Relaxed point defects in Hf5CN4 (R-3m)

Each is one defect in a periodic cell, named by the atoms that it adds and removes. Nearby atoms may have rearranged, and its site needn't be the most stable one. Unless it was free, the lattice is the bulk crystal's, which may come from another functional.

One interstitial Be atom (BeC7Hf35N28), relaxed in r2SCAN with the lattice free:
71
Lattice="-8.064 -2.7935 0 14.5153 -2.7935 0 24.1921 -4.6558 13.1906" pbc="T T T"
Hf 4.847 -2.777 0.016
Hf 8.086 -2.797 0.016
Hf 14.513 -2.799 0.016
N 8.054 -4.663 1.312
N 11.299 -4.653 1.267
N 1.622 -4.63 1.313
N 4.849 -4.632 1.312
N 0.029 -1.872 1.313
N 3.215 -1.871 1.313
N 6.479 -1.872 1.312
Hf -0.005 -3.719 2.627
Hf 3.239 -3.736 2.627
Hf 6.461 -3.722 2.625
Hf 9.68 -3.719 2.557
Hf 12.917 -3.718 2.557
Hf 16.147 -3.711 2.627
Hf 4.848 -0.935 2.557
N 9.626 -5.613 3.867
N 12.967 -5.622 3.867
N 16.137 -5.584 3.897
N 4.846 -2.777 3.899
N 8.087 -2.797 3.899
N 14.513 -2.799 3.899
N 11.304 -2.725 3.867
Hf 11.299 -4.653 4.839
Hf 16.139 -7.447 5.313
Hf 8.068 -4.655 5.313
Hf 14.523 -4.654 5.313
Hf 17.75 -4.652 5.313
Hf 20.98 -4.657 5.313
Hf 4.849 -4.648 5.313
C 14.545 -6.533 6.604
C 17.755 -6.489 6.604
C 20.976 -6.516 6.613
C 11.305 -6.402 6.614
C 9.781 -3.784 6.614
C 12.811 -3.774 6.614
C 16.112 -3.731 6.604
Be 11.299 -4.653 6.956
Hf 16.137 -5.584 7.922
Hf 19.374 -5.56 7.912
Hf 22.605 -5.607 7.912
Hf 29.013 -5.587 7.912
Hf 9.545 -5.654 8.008
Hf 13.043 -5.671 8.008
Hf 25.824 -5.428 8.008
N 16.128 -7.442 9.325
N 19.376 -7.429 9.323
N 22.567 -7.445 9.323
N 17.75 -4.664 9.325
N 20.985 -4.673 9.323
N 14.534 -4.648 9.325
N 25.814 -7.447 9.353
Hf 25.81 -9.299 10.602
Hf 14.541 -6.527 10.606
Hf 17.752 -6.496 10.606
Hf 20.976 -6.516 10.568
Hf 24.212 -6.517 10.602
Hf 27.421 -6.524 10.602
Hf 30.635 -6.524 10.606
N 20.962 -8.372 11.883
N 24.199 -8.387 11.889
N 27.436 -8.376 11.889
N 30.653 -8.378 11.909
N 19.375 -5.575 11.883
N 22.59 -5.6 11.883
N 25.808 -5.578 11.889
Hf 22.588 -7.454 13.187
Hf 19.357 -7.443 13.187
Hf 25.814 -7.447 13.188
Hf 35.498 -7.443 13.187
